Relaxed surfaces of Ca2Lu3GaSi2O12 (I41/acd)

Miller indices refer to the conventional cell with roughly a = 12.5 Å, c = 12.5 Å. A slab's termination, or an adsorbate's site, needn't be the most stable one. Unless it was free, the lattice is the bulk crystal's, which may come from another functional.

A (001) slab (16 Ca, 8 Ga, 24 Lu, 96 O and 16 Si atoms), relaxed in r2SCAN with the first 68 atoms held:
160
Lattice="12.5126 0 0 0 12.5126 0 0 0 27.7143" pbc="T T F"
O 2.029 0.561 11.617
O 10.483 5.695 11.617
O 4.227 6.818 11.617
O 8.285 11.951 11.617
O 11.784 2.004 12.03
O 0.728 4.252 12.03
O 6.985 8.26 12.03
O 5.528 10.509 12.03
Lu 0 0 12.298
Lu 6.256 0 12.298
Ca 9.384 1.532 12.298
Si 3.128 1.574 12.298
Ca 3.128 4.724 12.298
Si 9.384 4.682 12.298
Lu 0 6.256 12.298
Lu 6.256 6.256 12.298
Si 3.128 7.831 12.298
Ca 9.384 7.788 12.298
Si 9.384 10.938 12.298
Ca 3.128 10.98 12.298
O 6.985 2.004 12.565
O 5.528 4.252 12.565
O 11.784 8.26 12.565
O 0.728 10.509 12.565
O 4.227 0.561 12.979
O 8.285 5.695 12.979
O 2.029 6.818 12.979
O 10.483 11.951 12.979
O 2.446 2.603 13.392
O 10.066 3.653 13.392
O 3.81 8.859 13.392
O 8.703 9.91 13.392
Lu 0 3.128 13.857
Ga 6.256 3.128 13.857
Ga 0 9.384 13.857
Lu 6.256 9.384 13.857
O 0.525 0.682 14.322
O 11.987 5.575 14.322
O 5.731 6.938 14.322
O 6.782 11.831 14.322
O 8.823 1.099 14.736
O 3.69 5.157 14.736
O 9.946 7.355 14.736
O 2.567 11.414 14.736
O 5.132 2.4 15.149
O 7.381 3.857 15.149
O 1.124 8.656 15.149
O 11.388 10.113 15.149
Si 1.554 0 15.416
Ca 4.66 0 15.416
Si 7.81 0 15.416
Ca 10.917 0 15.416
Lu 3.128 3.128 15.416
Lu 9.384 3.128 15.416
Ca 1.596 6.256 15.416
Si 4.703 6.256 15.416
Ca 7.852 6.256 15.416
Si 10.959 6.256 15.416
Lu 3.128 9.384 15.416
Lu 9.384 9.384 15.416
O 11.388 2.4 15.684
O 1.124 3.857 15.684
O 7.381 8.656 15.684
O 5.132 10.113 15.684
O 2.567 1.099 16.097
O 9.946 5.157 16.097
O 3.69 7.355 16.097
O 8.823 11.414 16.097
O 11.651 1.154 7.954
Lu 0 3.128 7.956
O 0.862 5.102 7.954
O 7.118 7.411 7.954
Lu 6.256 9.384 7.956
O 5.395 11.358 7.954
O 3.626 0.906 8.52
O 8.887 5.35 8.52
O 2.631 7.163 8.52
O 9.882 11.606 8.52
Si 10.875 0.265 9.107
O 7.441 2.276 9.11
O 5.072 3.98 9.11
Si 1.637 5.991 9.107
Si 7.894 6.522 9.107
O 11.328 8.532 9.11
O 1.185 10.237 9.11
Si 4.619 12.247 9.107
Lu 3.335 2.951 9.228
Lu 9.177 3.305 9.228
Lu 2.921 9.208 9.228
Lu 9.592 9.561 9.228
Ca 7.843 0.084 9.291
Ca 4.67 6.172 9.291
Ca 10.926 6.341 9.291
Ca 1.587 12.428 9.291
O 1.178 2.427 9.475
O 11.334 3.829 9.475
O 5.078 8.683 9.475
O 7.435 10.086 9.475
O 9.858 1.283 9.896
O 2.654 4.974 9.896
O 8.911 7.539 9.896
O 3.602 11.23 9.896
O 5.707 0.369 10.17
O 6.805 5.888 10.17
O 0.549 6.625 10.17
O 11.963 12.144 10.17
Lu 6.256 3.128 10.625
Lu 0 9.384 10.625
Ga 0 3.128 10.792
Ga 6.256 9.384 10.792
O 3.861 2.535 11.202
O 8.652 3.721 11.202
O 2.396 8.792 11.202
O 10.117 9.977 11.202
O 6.703 0.532 16.519
O 5.81 5.724 16.519
O 12.066 6.788 16.519
O 0.446 11.981 16.519
Lu 6.256 3.128 16.926
Lu 0 9.384 16.926
Ga 0 3.128 17.018
Ga 6.256 9.384 17.018
O 8.564 2.498 17.487
O 3.949 3.758 17.487
O 10.205 8.754 17.487
O 2.308 10.015 17.487
O 0.984 2.109 18.131
O 11.529 4.148 18.131
O 5.272 8.365 18.131
O 7.24 10.404 18.131
Lu 12.446 0.344 18.486
Lu 0.067 5.913 18.486
Lu 6.323 6.6 18.486
Lu 6.189 12.169 18.486
O 5.648 1.769 18.637
O 6.865 4.488 18.637
O 0.609 8.025 18.637
O 11.904 10.744 18.637
Ca 3.114 1.626 18.655
Ca 9.398 4.631 18.655
Ca 3.142 7.882 18.655
Ca 9.371 10.887 18.655
O 10.399 1.097 18.82
O 2.113 5.159 18.82
O 8.37 7.354 18.82
O 4.143 11.415 18.82
Si 8.834 1.611 18.903
Si 3.678 4.645 18.903
Si 9.935 7.868 18.903
Si 2.578 10.901 18.903
O 8.077 0.204 19.203
O 4.436 6.052 19.203
O 10.692 6.461 19.203
O 1.82 12.308 19.203
Ga 6.256 3.128 19.729
Ga 0 9.384 19.729
O 8.186 2.675 20.031
O 4.327 3.581 20.031
O 10.583 8.931 20.031
O 1.93 9.838 20.031

A (110) slab (16 Ca, 8 Ga, 24 Lu, 96 O and 16 Si atoms), relaxed in r2SCAN with the first 88 atoms held:
160
Lattice="10.8252 0 0 -3.6379 10.1956 0 0 0 32.9355" pbc="T T F"
O 7.142 3.935 11.933
O 5.457 6.26 11.933
Lu 0 0 12.044
Lu 5.413 0 12.044
Lu -1.819 5.098 12.044
Lu 3.594 5.098 12.044
O 1.73 3.935 12.155
O 0.045 6.26 12.155
O 9.4 1.332 12.946
O 6.669 1.59 12.897
O 5.931 8.605 12.897
O 3.2 8.864 12.946
Si 6.311 3.182 13.143
O 4.699 3.486 13.082
O 7.901 6.71 13.082
Si 6.288 7.014 13.143
Ca 2.719 1.899 13.172
Ca -0.945 8.297 13.172
O 4.172 0.042 13.876
O -2.397 10.154 13.876
O -1.236 4.36 13.976
O 3.01 5.836 13.976
Lu 8.119 0 14.256
Ga -0.909 2.549 14.256
Lu 0.887 5.098 14.256
Ga 2.684 7.647 14.256
O 0.906 2.85 14.536
O 0.869 7.346 14.536
O 6.753 3.703 14.636
O 5.847 6.492 14.636
Ca 4.516 4.448 15.339
Ca 8.084 5.748 15.339
Si 4.515 0.633 15.369
O 3.686 2.05 15.43
O -1.912 8.146 15.43
Si -2.74 9.563 15.369
O 6.134 0.831 15.614
O 8.943 1.654 15.566
O 3.657 8.541 15.566
O 6.466 9.365 15.614
O 2.265 4.695 16.357
O -0.491 5.501 16.357
Lu 1.797 2.549 16.468
Lu 7.209 2.549 16.468
Lu -0.022 7.647 16.468
Lu 5.39 7.647 16.468
O 1.328 0.403 16.578
O 0.446 9.793 16.578
O 8.285 4.267 17.321
O 4.315 5.929 17.321
O 5.476 3.444 17.37
O 7.124 6.752 17.37
O -0.093 3.048 17.506
O 1.867 7.148 17.506
Ca 9.903 0.65 17.596
Si -0.921 4.465 17.566
Si 2.696 5.731 17.566
Ca 2.697 9.545 17.596
O 7.665 1.394 18.3
O 4.934 8.801 18.3
O 2.688 2.248 18.4
O -0.913 7.948 18.4
Lu 2.706 0 18.68
Ga 4.503 2.549 18.68
Lu 6.3 5.098 18.68
Ga -2.728 7.647 18.68
O 4.829 0.738 18.96
O -3.055 9.457 18.96
O -0.578 5.056 19.06
O 2.353 5.139 19.06
Si 8.107 1.916 19.793
Ca 0.874 3.199 19.763
Ca 0.9 6.996 19.763
Si 4.493 8.28 19.793
O 9.72 1.612 19.854
O 2.88 8.584 19.854
O 7.75 3.507 20.038
O 5.019 3.766 19.99
O 7.581 6.43 19.99
O 4.85 6.688 20.038
O 1.864 1.162 20.781
O -0.089 9.033 20.781
Lu 0 0 20.892
Lu 5.413 0 20.892
Lu -1.819 5.098 20.892
Lu 3.594 5.098 20.892
O 7.276 1.162 21.002
O 5.324 9.033 21.002
O 1.931 10.149 7.694
Lu 5.034 7.758 7.81
O 5.234 5.747 8.029
O 8.213 0.085 8.121
O 0.169 0.302 8.33
O 3.093 7.502 8.315
O 3.326 1.933 8.45
Si 6.664 0.503 8.704
Ca 2.963 5.215 8.734
O -1.096 8.681 8.675
Lu 1.16 8.529 8.802
Si 9.578 0.785 8.873
O 9.281 2.363 8.866
Ca -0.74 4.467 8.912
Lu 2.08 0.561 9.339
O 6.405 2.036 9.273
O 0.571 6.41 9.441
O 1.314 3.753 9.491
O 6.389 7.673 9.484
Ga 4.532 2.376 9.7
Ga -2.43 7.814 9.694
Lu 6.239 5.476 9.874
O 8.434 5.888 9.944
O 2.86 9.811 10.102
O 4.463 4.196 10.202
O 9.341 0.197 10.417
Si 0.892 3.229 10.943
Ca 8.228 2.091 11.014
O 2.594 6.608 11.007
Si 0.977 6.847 10.961
Ca 4.433 8.373 11.004
O 3.958 1.25 11.086
O 1.144 1.627 11.143
O -0.705 3.577 11.106
O 0.75 8.462 11.08
O -2.2 8.92 11.137
O -0.381 3.822 21.798
O 2.139 6.348 21.85
O -0.675 6.724 21.793
O -2.524 8.675 21.83
O 4.413 1.511 21.928
Ca 6.252 3.276 21.932
O 2.569 3.364 21.856
Ca 6.409 7.189 21.921
Si 2.796 1.749 21.974
Si -0.927 8.327 21.993
O 7.522 5.295 22.519
O 2.644 9.293 22.734
O 4.679 4.714 22.833
O 10.253 0.791 22.991
Lu 8.058 0.378 23.062
Ga -0.611 2.716 23.241
Ga 2.713 7.473 23.235
O -0.505 8.851 23.445
O 2.39 1.313 23.494
O 8.208 2.575 23.452
Lu 0.262 5.658 23.597
O 4.586 7.133 23.662
Ca -2.559 9.565 24.023
Lu 2.979 3.431 24.133
Si 7.759 5.883 24.062
O 7.462 7.461 24.069
Ca 4.782 0.117 24.201
Si 4.845 5.601 24.232
O 0.723 3.583 24.261
O 1.507 7.03 24.485
O 4.912 2.404 24.62
O -1.65 5.4 24.606
O 6.394 5.183 24.815
O 7.053 0.649 24.907
Lu 6.852 2.66 25.126
O 3.75 5.052 25.242

A (001) slab (16 Ca, 8 Ga, 24 Lu, 96 O and 16 Si atoms), relaxed in r2SCAN with the first 64 atoms held:
160
Lattice="12.5126 0 0 0 12.5126 0 0 0 27.2496" pbc="T T F"
O 2.029 0.561 11.617
O 10.483 5.695 11.617
O 4.227 6.818 11.617
O 8.285 11.951 11.617
O 11.784 2.004 12.03
O 0.728 4.252 12.03
O 6.985 8.26 12.03
O 5.528 10.509 12.03
Lu 0 0 12.298
Lu 6.256 0 12.298
Ca 9.384 1.532 12.298
Si 3.128 1.574 12.298
Ca 3.128 4.724 12.298
Si 9.384 4.682 12.298
Lu 0 6.256 12.298
Lu 6.256 6.256 12.298
Si 3.128 7.831 12.298
Ca 9.384 7.788 12.298
Si 9.384 10.938 12.298
Ca 3.128 10.98 12.298
O 6.985 2.004 12.565
O 5.528 4.252 12.565
O 11.784 8.26 12.565
O 0.728 10.509 12.565
O 4.227 0.561 12.979
O 8.285 5.695 12.979
O 2.029 6.818 12.979
O 10.483 11.951 12.979
O 2.446 2.603 13.392
O 10.066 3.653 13.392
O 3.81 8.859 13.392
O 8.703 9.91 13.392
Lu 0 3.128 13.857
Ga 6.256 3.128 13.857
Ga 0 9.384 13.857
Lu 6.256 9.384 13.857
O 0.525 0.682 14.322
O 11.987 5.575 14.322
O 5.731 6.938 14.322
O 6.782 11.831 14.322
O 8.823 1.099 14.736
O 3.69 5.157 14.736
O 9.946 7.355 14.736
O 2.567 11.414 14.736
O 5.132 2.4 15.149
O 7.381 3.857 15.149
O 1.124 8.656 15.149
O 11.388 10.113 15.149
Si 1.554 0 15.416
Ca 4.66 0 15.416
Si 7.81 0 15.416
Ca 10.917 0 15.416
Lu 3.128 3.128 15.416
Lu 9.384 3.128 15.416
Ca 1.596 6.256 15.416
Si 4.703 6.256 15.416
Ca 7.852 6.256 15.416
Si 10.959 6.256 15.416
Lu 3.128 9.384 15.416
Lu 9.384 9.384 15.416
O 11.388 2.4 15.684
O 1.124 3.857 15.684
O 7.381 8.656 15.684
O 5.132 10.113 15.684
Ga 6.256 3.128 7.512
Ga 0 9.384 7.512
O 11.637 1.162 7.93
Lu 0 3.128 7.93
O 0.876 5.094 7.93
O 7.132 7.418 7.93
Lu 6.256 9.384 7.93
O 5.381 11.351 7.93
O 3.624 0.927 8.491
O 8.889 5.33 8.491
O 2.633 7.183 8.491
O 9.88 11.586 8.491
O 7.368 2.366 8.958
O 5.145 3.89 8.958
O 11.401 8.623 8.958
O 1.111 10.146 8.958
Si 10.864 0.263 9.072
Si 1.648 5.994 9.072
Si 7.905 6.519 9.072
Si 4.608 12.25 9.072
Lu 3.3 2.937 9.247
Lu 9.213 3.319 9.247
Lu 2.957 9.194 9.247
Lu 9.556 9.575 9.247
Ca 7.839 0.044 9.311
Ca 4.673 6.213 9.311
Ca 10.929 6.3 9.311
Ca 1.583 12.469 9.311
O 1.177 2.426 9.453
O 11.336 3.831 9.453
O 5.08 8.682 9.453
O 7.433 10.087 9.453
O 9.803 1.272 9.829
O 2.71 4.985 9.829
O 8.966 7.528 9.829
O 3.547 11.241 9.829
O 5.711 0.377 10.112
O 6.802 5.879 10.112
O 0.546 6.633 10.112
O 11.967 12.136 10.112
Ga 0 3.128 10.816
Lu 6.256 3.128 10.812
Lu 0 9.384 10.812
Ga 6.256 9.384 10.816
O 3.893 2.53 11.171
O 8.62 3.726 11.171
O 2.364 8.786 11.171
O 10.149 9.983 11.171
O 2.613 1.096 15.987
O 9.9 5.16 15.987
O 3.644 7.352 15.987
O 8.869 11.417 15.987
O 6.77 0.607 16.5
O 5.743 5.649 16.5
O 11.999 6.864 16.5
O 0.513 11.905 16.5
Ga 0 3.128 17.037
Ga 6.256 9.384 17.037
Lu 6.256 3.128 17.184
Lu 0 9.384 17.184
O 8.651 2.53 17.375
O 3.862 3.726 17.375
O 10.118 8.786 17.375
O 2.394 9.983 17.375
O 10.569 0.647 17.807
O 1.943 5.61 17.807
O 8.2 6.903 17.807
O 4.313 11.866 17.807
O 0.88 1.976 18.116
O 11.633 4.28 18.116
O 5.376 8.232 18.116
O 7.136 10.537 18.116
Lu 0.072 0.053 18.479
Si 9.374 1.537 18.508
Si 3.139 4.719 18.508
Lu 12.441 6.203 18.479
Lu 6.184 6.309 18.479
Si 9.395 7.794 18.508
Si 3.117 10.975 18.508
Lu 6.328 12.46 18.479
O 5.445 1.818 18.638
O 7.068 4.438 18.638
O 0.811 8.074 18.638
O 11.701 10.695 18.638
Ca 3.129 1.695 18.675
Ca 9.383 4.561 18.675
Ca 3.127 7.951 18.675
Ca 9.386 10.818 18.675
O 8.343 0.423 19.097
O 4.17 5.833 19.097
O 10.426 6.679 19.097
O 2.086 12.09 19.097
O 9.944 2.544 19.623
O 2.568 3.712 19.623
O 8.824 8.801 19.623
O 3.688 9.968 19.623

A (101) slab (16 Ca, 8 Ga, 24 Lu, 96 O and 16 Si atoms), relaxed in r2SCAN with the first 100 atoms held:
160
Lattice="10.8252 0 0 -3.5936 10.2113 0 0 0 34.5707" pbc="T T F"
O 7.656 1.409 12.037
O 2.85 2.458 12.148
O -1.127 7.777 12.148
Ca 2.649 0.001 12.441
Si 4.469 2.572 12.441
Ca 6.265 5.107 12.441
Si 8.085 7.677 12.441
O 4.9 1.007 12.735
O -3.182 9.232 12.735
O 2.315 5.191 12.846
O -0.416 5.02 13.046
O 2.666 8.719 13.424
Si 8.086 1.94 13.538
Lu 0.865 3.22 13.546
Ga 4.481 8.326 13.546
O 9.705 1.629 13.587
Ca 0.852 7.063 13.568
O 4.812 3.571 13.699
O 7.728 6.671 13.698
O 7.744 3.529 13.772
O 4.997 6.583 13.946
O 1.689 1.26 14.325
Lu 5.368 0.031 14.65
Lu 10.781 0.031 14.65
Lu 3.572 5.137 14.65
Lu 8.984 5.137 14.65
O -0.115 9.094 14.564
O 7.258 1.18 14.736
O 5.454 9.014 14.975
O 2.146 3.691 15.354
O -0.601 6.745 15.528
O -0.585 3.603 15.602
O 2.331 6.703 15.6
Ca 6.291 3.211 15.732
O -2.562 8.645 15.712
Ga 2.662 1.948 15.754
Lu 6.278 7.054 15.754
Si -0.943 8.334 15.762
O 4.477 1.555 15.875
O 7.559 5.254 16.254
O 4.828 5.083 16.454
O 10.325 1.042 16.565
O 2.243 9.267 16.565
Ca 8.088 0.061 16.858
Si 9.883 2.597 16.858
Ca 0.878 5.167 16.858
Si 2.674 7.702 16.858
O 8.27 2.497 17.152
O 4.293 7.816 17.152
O -0.513 8.865 17.263
O 2.336 1.287 17.463
O 7.101 7.363 17.842
Lu 4.459 0.675 17.963
O 5.301 3.076 18.005
Si 4.47 4.5 17.955
Ga 8.075 5.781 17.963
Ca -2.763 9.623 17.985
O -0.111 3.268 18.115
O 1.845 7.047 18.117
O 2.857 4.296 18.189
O -0.936 5.873 18.363
O 6.582 0.549 18.742
O 5.824 9.861 18.981
Lu 1.753 2.592 19.067
Lu 7.165 2.592 19.067
Lu -0.044 7.698 19.067
Lu 5.368 7.698 19.067
O 4.912 5.534 19.153
O 7.748 4.635 19.392
O 0.847 9.522 19.771
O 0.648 0.888 19.945
O 3.616 1.916 20.019
O -1.934 8.348 20.018
O 9.029 2.108 20.13
Ca 2.675 5.772 20.149
Si 9.86 0.684 20.179
Lu -0.954 4.509 20.171
Ga 2.662 9.614 20.171
O 3.635 8.033 20.293
O 1.169 3.897 20.671
O 0.424 6.53 20.871
O 6.06 2.687 20.982
O 6.444 7.58 20.982
Ca 2.627 0.017 21.276
Si 4.447 2.587 21.276
Ca 6.243 5.123 21.276
Si 8.063 7.693 21.276
O 4.005 4.142 21.569
O 8.493 6.128 21.569
O 9.502 0.101 21.68
O 3.178 10.142 21.88
O -0.972 3.629 22.259
Ca 8.04 1.973 22.402
Ga 0.843 3.236 22.38
O 2.474 6.75 22.422
Si 0.855 7.061 22.373
Lu 4.459 8.342 22.38
O 4.09 1.581 22.532
O -2.419 8.692 22.534
O 0.512 8.65 22.606
O 1.195 0.866 8.329
Ga 4.638 0.5 8.875
O 6.084 5.981 8.897
O 3.918 2.235 9.129
O -1.931 8.299 9.103
Si -2.693 9.799 9.248
Ca 4.409 4.422 9.324
Lu 8.103 6.168 9.408
O 6.544 9.395 9.483
O 6.517 0.645 9.609
O -0.639 5.751 9.904
Lu 1.902 2.311 9.965
Lu 5.421 7.676 10.132
O 2.313 4.586 10.165
Lu -0.052 7.788 10.217
Lu 7.089 2.487 10.363
O 0.634 9.721 10.629
O 1.349 0.299 10.691
O 8.15 4.319 10.685
O 4.252 6.017 11.064
O 1.842 7.15 11.111
O 0.044 2.85 11.229
O 5.385 3.256 11.237
Ga -0.811 4.479 11.24
O 7.221 7.034 11.189
Si 2.643 5.71 11.307
Ca 9.975 0.506 11.447
Lu 2.601 9.742 11.475
O 4.754 8.903 11.76
O 1.436 1.509 22.598
O 6.971 3.91 23.161
O 5.382 6.418 23.175
Lu -0.016 0.181 23.454
O -0.008 6.256 23.527
Lu 5.296 0.006 23.577
Lu 3.672 5.158 23.588
O 1.879 3.975 23.756
Lu 8.887 4.894 23.858
O 9.325 1.559 24.217
Ga 6.592 7.208 24.288
O 3.16 8.735 24.267
O 5.924 8.874 24.286
Lu 2.803 1.997 24.364
O 6.522 1.606 24.459
Si 6.279 3.228 24.543
O 4.651 3.472 24.611
Ca -0.804 8.238 24.588
O 3.506 0.12 24.752
O 8.204 6.75 24.774
O 0.814 1.555 25.239
O -0.635 3.867 25.301
Ca 1.006 5.392 25.429
O 3.164 6.245 25.35
Si -0.668 2.249 25.492
O 7.27 4.015 25.535
Si 2.733 7.808 25.605
O 1.11 7.686 25.72
Ca 8.038 0.178 25.813
O 9.448 1.657 26.796
O 3.472 8.603 26.78

A (100) slab (16 Ca, 8 Ga, 24 Lu, 96 O and 16 Si atoms), relaxed in r2SCAN with the first 68 atoms held:
160
Lattice="12.4743 0 0 0 12.5126 0 0 0 27.7526" pbc="T T F"
O 11.38 2.603 11.62
O 5.143 3.653 11.62
O 1.095 8.859 11.62
O 7.332 9.91 11.62
O 8.675 1.099 11.741
O 2.438 5.157 11.741
O 3.799 7.355 11.741
O 10.036 11.414 11.741
Ca 6.237 1.532 12.302
Si 0 1.574 12.302
Lu 3.119 3.128 12.302
Lu 9.356 3.128 12.302
Ca 0 4.724 12.302
Si 6.237 4.682 12.302
Si 0 7.831 12.302
Ca 6.237 7.788 12.302
Lu 3.119 9.384 12.302
Lu 9.356 9.384 12.302
Si 6.237 10.938 12.302
Ca 0 10.98 12.302
O 3.799 1.099 12.863
O 10.036 5.157 12.863
O 8.675 7.355 12.863
O 2.438 11.414 12.863
O 1.095 2.603 12.984
O 7.332 3.653 12.984
O 11.38 8.859 12.984
O 5.143 9.91 12.984
O 11.793 0.561 13.401
O 5.556 5.695 13.401
O 0.681 6.818 13.401
O 6.918 11.951 13.401
Ca 9.356 0 13.834
Ca 3.119 6.256 13.834
Si 3.119 0 13.876
Si 9.356 6.256 13.876
O 9.623 2.4 14.306
O 3.386 3.857 14.306
O 2.851 8.656 14.306
O 9.088 10.113 14.306
O 5.97 2.004 14.702
O 12.207 4.252 14.702
O 6.505 8.26 14.702
O 0.267 10.509 14.702
O 2.024 0.682 14.905
O 8.261 5.575 14.905
O 10.45 6.938 14.905
O 4.213 11.831 14.905
Lu 0 0 15.43
Lu 6.237 0 15.43
Lu 1.559 3.128 15.43
Ga 4.678 3.128 15.43
Lu 7.796 3.128 15.43
Ga 10.915 3.128 15.43
Lu 0 6.256 15.43
Lu 6.237 6.256 15.43
Ga 1.559 9.384 15.43
Lu 4.678 9.384 15.43
Ga 7.796 9.384 15.43
Lu 10.915 9.384 15.43
O 8.261 0.682 15.955
O 2.024 5.575 15.955
O 4.213 6.938 15.955
O 10.45 11.831 15.955
O 12.207 2.004 16.158
O 5.97 4.252 16.158
O 0.267 8.26 16.158
O 6.505 10.509 16.158
O 2.595 1.422 7.313
O 3.642 11.091 7.313
Si 3.119 0 7.945
O 8.979 2.658 7.902
O 9.733 9.855 7.902
O 1.468 4.441 8.416
O 6.332 4.398 8.394
O 4.769 8.071 8.416
O 12.379 8.115 8.394
Ga 1.741 2.644 8.517
Ga 4.496 9.869 8.517
O 0.026 2.017 8.552
O 6.211 10.496 8.552
O 4.343 0.529 8.914
O 1.894 11.984 8.914
Ga 7.7 3.303 8.99
Lu 0.273 6.11 9.036
Lu 5.965 6.403 9.036
Ga 11.012 9.21 8.99
Lu 10.636 2.934 9.148
Lu 8.076 9.579 9.148
Lu 12.36 0.035 9.268
O 11.058 4.983 9.339
O 7.653 7.53 9.339
Lu 6.352 12.478 9.268
Lu 4.75 3.292 9.448
Lu 1.488 9.22 9.448
O 10.419 0.747 9.789
O 6.507 2.066 9.806
O 4.164 5.432 9.785
O 2.073 7.08 9.785
O 12.204 10.447 9.806
O 8.292 11.766 9.789
O 2.836 2.5 10.156
O 3.401 10.012 10.156
O 8.866 3.85 10.351
O 9.845 8.663 10.351
Ca 9.356 6.256 10.561
Si 9.356 0 10.739
Si 3.119 6.256 10.712
Ca 3.119 0 10.818
O 0.65 0.533 11.22
O 6.744 5.727 11.158
O 11.968 6.786 11.158
O 5.587 11.98 11.22
O 3.442 2.373 16.55
O 9.675 3.896 16.577
O 9.036 8.616 16.577
O 2.795 10.14 16.55
Si 9.356 0 16.964
Si 3.119 6.256 16.961
Ca 9.356 6.256 16.99
Ca 3.119 0 17.282
O 5.777 0.645 17.524
O 11.836 5.695 17.497
O 6.875 6.817 17.497
O 0.46 11.868 17.524
O 1.19 3.665 17.74
O 5.047 8.848 17.74
O 7.456 2.788 17.764
O 11.255 9.724 17.764
O 10.002 1.118 18.009
O 3.765 5.144 18.002
O 2.472 7.369 18.002
O 8.71 11.395 18.009
Ca 0.07 1.485 18.473
Lu 3.193 2.97 18.498
Lu 9.469 3.2 18.487
Si 0.131 4.64 18.535
Ca 6.169 4.806 18.466
Ca 0.068 7.707 18.466
Si 6.106 7.873 18.535
Lu 9.242 9.313 18.487
Lu 3.044 9.542 18.498
Ca 6.167 11.027 18.473
Si 6.438 1.731 18.566
Si 12.273 10.781 18.566
O 2.187 1.286 18.9
O 4.05 11.227 18.9
O 5.284 2.758 19.145
O 11.493 3.578 19.143
O 7.219 8.935 19.143
O 0.953 9.755 19.145
O 8.686 5.14 19.156
O 10.026 7.373 19.156
O 0.937 5.569 19.608
O 5.3 6.944 19.608
O 7.369 0.971 19.665
O 11.342 11.541 19.665
Ca 3.119 6.256 19.828
Ca 9.356 0 19.881
Si 9.356 6.256 20.175
